Relaxed structures: P-62m TaN(10-11) on Pnma TiSi(110)

4 cells of TaN(10-11) on 3 of TiSi(110), with [1-210] along [001]; the film is strained by +4.3% and −3.9% in the plane and +0.2% along its normal. The learned potential PET-MAD placed the film on the substrate, for up to three pairs of terminations. DFT then relaxed up to 6 Å on each side of the interface, with the rest of the substrate held and the rest of the film rigid, and the same atoms of each slab alone.

The interface (60 N, 48 Si, 60 Ta and 48 Ti atoms), relaxed in r2SCAN+rVV10:
216
Lattice="4.9881 0 0 0 22.3298 0 0 0 38.4" pbc="T T F"
Ti 1.946 5.649 7.005
Ti 1.946 13.092 7.005
Ti 1.946 20.535 7.005
Si 4.44 4.837 7.077
Si 4.44 12.28 7.077
Si 4.44 19.724 7.077
Si 1.782 0.673 7.301
Si 1.782 8.117 7.301
Si 1.782 15.56 7.301
Ti 4.365 7.326 7.955
Ti 4.365 14.769 7.955
Ti 4.365 22.213 7.955
Ti 0.637 2.788 8.382
Ti 0.637 10.232 8.382
Ti 0.637 17.675 8.382
Si 3.182 2.088 8.552
Si 3.182 9.532 8.552
Si 3.182 16.975 8.552
Si 0.682 5.229 9.065
Si 0.682 12.672 9.065
Si 0.682 20.116 9.065
Ti 3.116 4.489 9.439
Ti 3.116 11.932 9.439
Ti 3.116 19.376 9.439
Ti 1.85 7.371 9.883
Ti 1.85 14.814 9.883
Ti 1.85 22.258 9.883
Si 4.242 6.614 10.346
Si 4.242 14.057 10.346
Si 4.242 21.5 10.346
Si 1.804 2.362 10.58
Si 1.804 9.805 10.58
Si 1.804 17.248 10.58
Ti 4.354 1.622 10.984
Ti 4.354 9.065 10.984
Ti 4.354 16.508 10.984
Ti 0.635 4.475 11.491
Ti 0.635 11.918 11.491
Ti 0.635 19.361 11.491
Si 3.214 3.738 11.887
Si 3.214 11.181 11.887
Si 3.214 18.624 11.887
Si 0.722 6.939 12.158
Si 0.722 14.382 12.158
Si 0.722 21.825 12.158
Ti 3.133 6.191 12.575
Ti 3.133 13.634 12.575
Ti 3.133 21.077 12.575
Ti 1.855 1.627 13.045
Ti 1.855 9.07 13.045
Ti 1.855 16.513 13.045
Si 4.29 8.33 13.405
Si 4.26 0.877 13.459
Si 4.292 15.749 13.502
Si 1.796 4.11 13.749
Si 1.758 11.544 13.723
Si 1.779 18.973 13.74
Ti 4.365 3.359 14.109
Ti 4.337 10.784 14.143
Ti 4.361 18.218 14.153
Ti 0.647 6.212 14.633
Ti 0.614 21.099 14.629
Ti 0.617 13.635 14.668
Si 3.152 12.912 15.044
Si 3.191 20.36 15.039
Si 3.229 5.444 15.154
Si 0.693 1.246 15.311
Si 0.699 8.654 15.312
Si 0.763 16.035 15.439
Ti 3.108 7.949 15.568
Ti 3.088 0.513 15.766
Ti 3.193 15.326 15.865
Ti 1.855 10.784 16.12
Ti 1.829 3.401 16.189
Ti 1.869 18.248 16.164
Si 4.245 2.729 16.536
Si 4.288 10.045 16.562
Si 4.38 17.494 16.625
Si 1.722 20.679 16.902
Si 1.758 5.871 17.079
Si 1.688 13.167 17.082
Ti 4.279 12.447 17.227
Ti 4.305 19.907 17.281
Ti 0.555 0.481 17.781
Ti 4.279 5.28 17.867
Si 3.22 7.579 17.932
Ti 0.728 8.201 17.911
Si 3.186 21.882 18.313
Si 0.641 3.072 18.352
Si 0.786 10.778 18.407
Si 3.195 14.354 18.373
Ti 2.862 16.892 18.389
Ti 3.068 2.021 18.618
Ti 0.557 15.458 18.673
Si 1.371 18.917 18.683
Ti 3.24 9.924 18.869
N 1.917 0.132 19.565
N 4.276 16.809 19.813
N 4.271 5.524 19.865
N 1.82 11.175 19.857
Ta 0.746 12.983 20.322
Ta 3.276 7.335 20.399
Ta 3.4 18.722 20.378
Ta 0.83 1.806 20.481
Ta 0.883 20.742 20.602
Ta 0.786 9.508 20.749
N 1.218 15.106 20.742
Ta 3.341 3.945 20.76
N 3.765 9.515 20.803
Ta 3.25 15.207 20.782
N 1.365 3.953 20.899
N 3.887 20.743 20.852
Ta 0.821 17.224 21.13
Ta 3.359 0.45 21.191
Ta 0.813 5.998 21.164
Ta 3.292 11.646 21.205
N 1.748 7.978 21.738
N 4.213 13.577 21.681
N 1.78 19.201 21.696
N 4.278 2.433 21.806
N 1.733 12.726 22.241
N 1.829 1.548 22.303
N 4.275 7.112 22.276
N 4.298 18.311 22.271
Ta 0.84 3.452 22.839
Ta 3.3 9.018 22.794
Ta 0.787 14.616 22.762
Ta 3.335 20.211 22.804
N 1.328 5.57 23.222
Ta 3.339 5.584 23.226
Ta 0.822 11.162 23.2
N 3.798 11.165 23.218
N 1.32 16.745 23.2
Ta 3.329 16.756 23.2
Ta 0.87 22.326 23.203
N 3.853 22.311 23.229
Ta 3.328 2.107 23.646
Ta 0.813 7.687 23.614
Ta 3.288 13.287 23.602
Ta 0.832 18.864 23.61
N 4.27 4.022 24.177
N 1.765 9.606 24.158
N 4.256 15.192 24.154
N 1.78 20.765 24.155
N 1.786 3.165 24.724
N 4.267 8.745 24.702
N 1.764 14.33 24.687
N 4.278 19.906 24.706
Ta 0.816 5.075 25.246
Ta 3.301 10.653 25.238
Ta 0.809 16.237 25.23
Ta 3.312 21.814 25.244
Ta 0.846 1.607 25.653
N 3.826 1.611 25.651
N 1.332 7.194 25.651
Ta 3.34 7.19 25.653
Ta 0.846 12.772 25.653
N 3.826 12.776 25.651
N 1.332 18.359 25.651
Ta 3.34 18.355 25.653
Ta 3.313 3.742 26.061
Ta 0.819 9.325 26.061
Ta 3.313 14.907 26.061
Ta 0.819 20.49 26.061
N 1.764 0.055 26.61
N 4.258 5.638 26.61
N 1.764 11.22 26.61
N 4.258 16.803 26.61
N 1.764 4.79 27.141
N 4.258 10.373 27.141
N 1.764 15.955 27.141
N 4.258 21.538 27.141
Ta 3.309 1.095 27.697
Ta 0.815 6.677 27.697
Ta 3.309 12.26 27.697
Ta 0.815 17.842 27.697
N 3.826 3.229 28.088
Ta 0.844 3.259 28.121
N 1.332 8.811 28.088
Ta 3.338 8.842 28.121
Ta 0.844 14.424 28.121
N 3.826 14.394 28.088
N 1.332 19.976 28.088
Ta 3.338 20.007 28.121
Ta 3.308 5.343 28.519
Ta 0.814 10.925 28.519
Ta 3.308 16.508 28.519
Ta 0.814 22.09 28.519
N 1.76 1.661 29.044
N 4.254 7.243 29.044
N 1.76 12.826 29.044
N 4.254 18.408 29.044
N 4.221 0.778 29.61
N 1.727 6.361 29.61
N 4.221 11.943 29.61
N 1.727 17.526 29.61
Ta 3.336 2.83 30.117
Ta 0.842 8.413 30.117
Ta 3.336 13.995 30.117
Ta 0.842 19.578 30.117
Ta 0.866 4.687 30.532
Ta 3.36 10.269 30.532
Ta 0.866 15.852 30.532
Ta 3.36 21.434 30.532
N 3.88 4.94 30.62
N 1.386 10.523 30.62
N 3.88 16.105 30.62
N 1.386 21.688 30.62
Ta 0.835 1.486 30.817
Ta 3.329 7.069 30.817
Ta 0.835 12.651 30.817
Ta 3.329 18.233 30.817
N 1.756 3.133 31.432
N 4.25 8.715 31.432
N 1.756 14.298 31.432
N 4.25 19.88 31.432

The strained slab of P-62m TaN(10-11) alone (60 N and 60 Ta atoms), relaxed in r2SCAN+rVV10:
120
Lattice="4.9881 0 0 0 22.3298 0 0 0 25.6" pbc="T T F"
N 1.742 0.019 7.057
N 4.236 5.601 7.057
N 1.742 11.184 7.057
N 4.236 16.766 7.057
Ta 0.825 1.672 7.62
Ta 3.319 7.254 7.62
Ta 0.825 12.837 7.62
Ta 3.319 18.419 7.62
N 1.36 3.856 7.892
Ta 3.345 4.043 7.947
N 3.854 9.439 7.892
Ta 0.851 9.625 7.947
N 1.36 15.021 7.892
Ta 3.345 15.208 7.947
N 3.854 20.604 7.892
Ta 0.851 20.79 7.947
Ta 3.34 0.379 8.31
Ta 0.846 5.961 8.31
Ta 3.34 11.543 8.31
Ta 0.846 17.126 8.31
N 4.237 2.409 8.884
N 1.743 7.992 8.883
N 4.237 13.574 8.883
N 1.743 19.157 8.883
N 1.767 1.503 9.414
N 4.261 7.085 9.414
N 1.767 12.668 9.414
N 4.261 18.25 9.414
Ta 0.813 3.414 9.935
Ta 3.307 8.996 9.935
Ta 0.813 14.579 9.935
Ta 3.307 20.161 9.935
N 1.312 5.538 10.363
Ta 3.319 5.532 10.363
Ta 0.825 11.114 10.363
N 3.806 11.121 10.363
N 1.312 16.703 10.363
Ta 3.319 16.697 10.363
Ta 0.825 22.279 10.363
N 3.806 22.286 10.363
Ta 3.303 2.068 10.763
Ta 0.809 7.65 10.763
Ta 3.303 13.233 10.763
Ta 0.809 18.815 10.763
N 4.259 3.973 11.314
N 1.765 9.555 11.314
N 4.259 15.137 11.314
N 1.765 20.72 11.314
N 1.767 3.12 11.848
N 4.261 8.703 11.848
N 1.767 14.285 11.848
N 4.261 19.868 11.848
Ta 0.803 5.028 12.382
Ta 3.297 10.611 12.382
Ta 0.803 16.193 12.382
Ta 3.297 21.776 12.382
Ta 0.836 1.568 12.801
N 3.817 1.572 12.798
N 1.323 7.154 12.798
Ta 3.33 7.15 12.801
Ta 0.836 12.733 12.801
N 3.817 12.737 12.798
N 1.323 18.319 12.798
Ta 3.33 18.315 12.801
Ta 3.304 3.703 13.208
Ta 0.81 9.285 13.208
Ta 3.304 14.867 13.208
Ta 0.81 20.45 13.208
N 1.754 0.016 13.758
N 4.248 5.598 13.758
N 1.754 11.181 13.758
N 4.248 16.763 13.758
N 1.754 4.75 14.289
N 4.248 10.333 14.289
N 1.754 15.915 14.289
N 4.248 21.498 14.289
Ta 3.299 1.055 14.845
Ta 0.805 6.638 14.845
Ta 3.299 12.22 14.845
Ta 0.805 17.802 14.845
N 3.816 3.189 15.236
N 1.322 8.772 15.236
N 3.816 14.354 15.236
N 1.322 19.937 15.236
Ta 0.834 3.22 15.269
Ta 3.328 8.802 15.269
Ta 0.834 14.385 15.269
Ta 3.328 19.967 15.269
Ta 3.298 5.303 15.667
Ta 0.804 10.886 15.667
Ta 3.298 16.468 15.667
Ta 0.804 22.051 15.667
N 1.75 1.621 16.192
N 4.244 7.204 16.192
N 1.75 12.786 16.192
N 4.244 18.369 16.192
N 4.211 0.739 16.758
N 1.717 6.321 16.758
N 4.211 11.904 16.758
N 1.717 17.486 16.758
Ta 3.327 2.791 17.264
Ta 0.833 8.373 17.264
Ta 3.327 13.955 17.264
Ta 0.833 19.538 17.264
Ta 0.856 4.647 17.679
Ta 3.35 10.23 17.679
Ta 0.856 15.812 17.679
Ta 3.35 21.395 17.679
N 3.87 4.901 17.767
N 1.376 10.483 17.767
N 3.87 16.065 17.767
N 1.376 21.648 17.767
Ta 0.825 1.446 17.964
Ta 3.319 7.029 17.964
Ta 0.825 12.611 17.964
Ta 3.319 18.194 17.964
N 1.746 3.093 18.579
N 4.24 8.676 18.579
N 1.746 14.258 18.579
N 4.24 19.841 18.579

The interface (60 N, 48 Si, 60 Ta and 48 Ti atoms), relaxed in r2SCAN+rVV10:
216
Lattice="4.9881 0 0 0 22.3298 0 0 0 38.4" pbc="T T F"
Si 1.836 0.611 6.838
Si 1.836 8.054 6.838
Si 1.836 15.497 6.838
Ti 4.349 0.014 7.455
Ti 4.349 7.457 7.455
Ti 4.349 14.901 7.455
Si 3.133 2.145 8.038
Ti 0.602 2.746 7.955
Si 3.133 9.588 8.038
Ti 0.602 10.189 7.955
Si 3.133 17.031 8.038
Ti 0.602 17.632 7.955
Si 0.633 5.261 8.309
Si 0.633 12.705 8.309
Si 0.633 20.148 8.309
Ti 3.092 4.509 8.967
Ti 3.092 11.953 8.967
Ti 3.092 19.396 8.967
Ti 1.853 7.362 9.366
Ti 1.853 14.805 9.366
Ti 1.853 22.248 9.366
Si 4.268 6.593 9.785
Si 4.268 14.037 9.785
Si 4.268 21.48 9.785
Si 1.816 2.371 10.089
Si 1.816 9.814 10.089
Si 1.816 17.257 10.089
Ti 4.36 1.622 10.463
Ti 4.36 9.065 10.463
Ti 4.36 16.509 10.463
Ti 0.645 4.509 10.905
Ti 0.645 11.952 10.905
Ti 0.645 19.396 10.905
Si 3.232 3.751 11.371
Si 3.232 11.195 11.371
Si 3.232 18.638 11.371
Si 0.725 6.955 11.638
Si 0.725 14.399 11.638
Si 0.725 21.842 11.638
Ti 3.129 6.202 12.058
Ti 3.129 13.646 12.058
Ti 3.129 21.089 12.058
Ti 1.855 1.627 12.51
Ti 1.855 9.07 12.51
Ti 1.855 16.513 12.51
Si 4.266 0.879 12.927
Si 4.266 8.322 12.927
Si 4.266 15.765 12.927
Si 1.772 4.101 13.206
Si 1.772 11.544 13.206
Si 1.772 18.987 13.206
Ti 4.349 3.353 13.623
Ti 4.349 10.796 13.623
Ti 4.349 18.239 13.623
Ti 0.643 6.246 14.066
Ti 0.652 13.664 14.102
Ti 0.627 21.122 14.073
Si 3.224 5.504 14.479
Si 3.235 12.909 14.527
Si 3.214 20.364 14.491
Si 0.728 16.157 14.736
Si 0.68 1.275 14.819
Si 0.748 8.723 14.79
Ti 3.099 0.501 15.189
Ti 3.138 15.37 15.218
Ti 3.184 8.014 15.264
Ti 1.847 18.269 15.648
Ti 1.822 3.427 15.721
Ti 1.937 10.805 15.725
Si 4.261 17.494 16.088
Si 4.22 2.58 16.236
Si 4.369 10.119 16.167
Si 1.833 6.005 16.283
Si 1.761 20.74 16.303
Si 1.829 13.221 16.415
Ti 4.414 5.175 16.694
Ti 4.354 19.973 16.747
Ti 4.422 12.573 16.795
Ti 0.647 15.36 17.053
Ti 0.598 0.437 17.279
Ti 0.717 8.087 17.262
Si 3.131 14.646 17.72
Si 3.141 22.019 17.685
Si 3.255 7.286 17.861
Si 0.731 17.722 17.962
Si 0.734 2.798 18.137
Si 0.74 10.567 18.12
Ti 1.829 5.107 18.517
Ti 3.2 9.839 18.455
Ti 3.129 17.032 18.477
Ti 1.971 19.916 18.644
Ti 3.07 1.875 18.917
Ti 2.358 12.484 19.005
Si 4.285 4.408 19.084
Si 4.849 14.765 19.293
Si 4.395 19.084 19.258
N 3.816 11.302 20.041
N 4.134 0.394 20.126
N 1.764 16.914 20.216
N 1.666 5.797 20.315
Ta 0.021 9.595 20.649
Ta 2.543 15.039 20.619
Ta 0.143 20.985 20.713
Ta 2.598 3.985 20.857
Ta 0.11 1.919 21.047
N 2.124 1.912 21.042
Ta 2.579 7.456 20.953
Ta 4.918 12.852 21.027
N 4.553 7.467 21.095
N 1.946 12.966 21.051
Ta 2.509 18.595 21.1
N 4.548 18.62 21.111
Ta 0.115 16.503 21.44
Ta 0.104 5.381 21.536
Ta 2.456 10.894 21.508
Ta 2.58 22.184 21.455
N 1.607 8.94 22.013
N 4.063 14.492 22.028
N 4.159 3.404 22.118
N 1.607 20.196 22.071
N 4.054 9.821 22.545
N 1.587 15.411 22.555
N 4.096 21.07 22.558
N 1.603 4.282 22.678
Ta 2.576 2.367 23.134
Ta 0.049 7.946 23.087
Ta 2.513 13.5 23.08
Ta 0.063 19.141 23.087
Ta 0.056 0.266 23.519
N 2.062 0.266 23.518
N 2.008 11.399 23.538
Ta 4.984 11.371 23.503
Ta 2.525 16.967 23.521
N 4.531 16.984 23.488
Ta 2.542 5.845 23.553
N 4.543 5.84 23.553
Ta 2.543 9.274 23.921
Ta 0.035 14.855 23.904
Ta 2.561 20.472 23.92
Ta 0.071 3.721 23.967
N 4.102 1.803 24.487
N 1.595 7.397 24.474
N 4.073 12.952 24.456
N 1.599 18.546 24.463
N 1.601 2.653 25.026
N 4.086 8.242 25.013
N 1.582 13.822 25
N 4.093 19.406 25.003
Ta 2.548 11.912 25.546
Ta 0.063 17.496 25.531
Ta 2.562 0.746 25.553
Ta 0.066 6.347 25.555
Ta 2.524 4.213 25.962
N 4.531 4.209 25.959
Ta 0.03 9.796 25.962
N 2.037 9.792 25.959
Ta 2.524 15.378 25.962
N 4.531 15.374 25.959
Ta 0.03 20.961 25.962
N 2.037 20.957 25.959
Ta 0.056 2.079 26.369
Ta 2.55 7.661 26.369
Ta 0.056 13.243 26.369
Ta 2.55 18.826 26.369
N 4.1 0.183 26.919
N 1.606 5.765 26.919
N 4.1 11.348 26.919
N 1.606 16.93 26.919
N 1.606 1.031 27.45
N 4.1 6.613 27.45
N 1.606 12.196 27.45
N 4.1 17.778 27.45
Ta 0.061 4.726 28.006
Ta 2.555 10.309 28.006
Ta 0.061 15.891 28.006
Ta 2.555 21.474 28.006
Ta 2.526 2.562 28.43
N 4.532 2.592 28.397
Ta 0.032 8.144 28.43
N 2.038 8.174 28.397
Ta 2.526 13.726 28.43
N 4.532 13.757 28.397
Ta 0.032 19.309 28.43
N 2.038 19.339 28.397
Ta 0.062 0.478 28.828
Ta 2.556 6.06 28.828
Ta 0.062 11.643 28.828
Ta 2.556 17.225 28.828
N 1.61 4.16 29.353
N 4.104 9.742 29.353
N 1.61 15.325 29.353
N 4.104 20.907 29.353
N 4.137 5.043 29.919
N 1.643 10.625 29.919
N 4.137 16.207 29.919
N 1.643 21.79 29.919
Ta 0.033 2.991 30.425
Ta 2.527 8.573 30.425
Ta 0.033 14.156 30.425
Ta 2.527 19.738 30.425
Ta 2.504 1.134 30.84
Ta 0.01 6.716 30.84
Ta 2.504 12.299 30.84
Ta 0.01 17.881 30.84
N 4.478 0.881 30.928
N 1.984 6.463 30.928
N 4.478 12.046 30.928
N 1.984 17.628 30.928
Ta 2.535 4.335 31.125
Ta 0.041 9.917 31.125
Ta 2.535 15.5 31.125
Ta 0.041 21.082 31.125
N 1.614 2.688 31.74
N 4.108 8.27 31.74
N 1.614 13.853 31.74
N 4.108 19.435 31.74
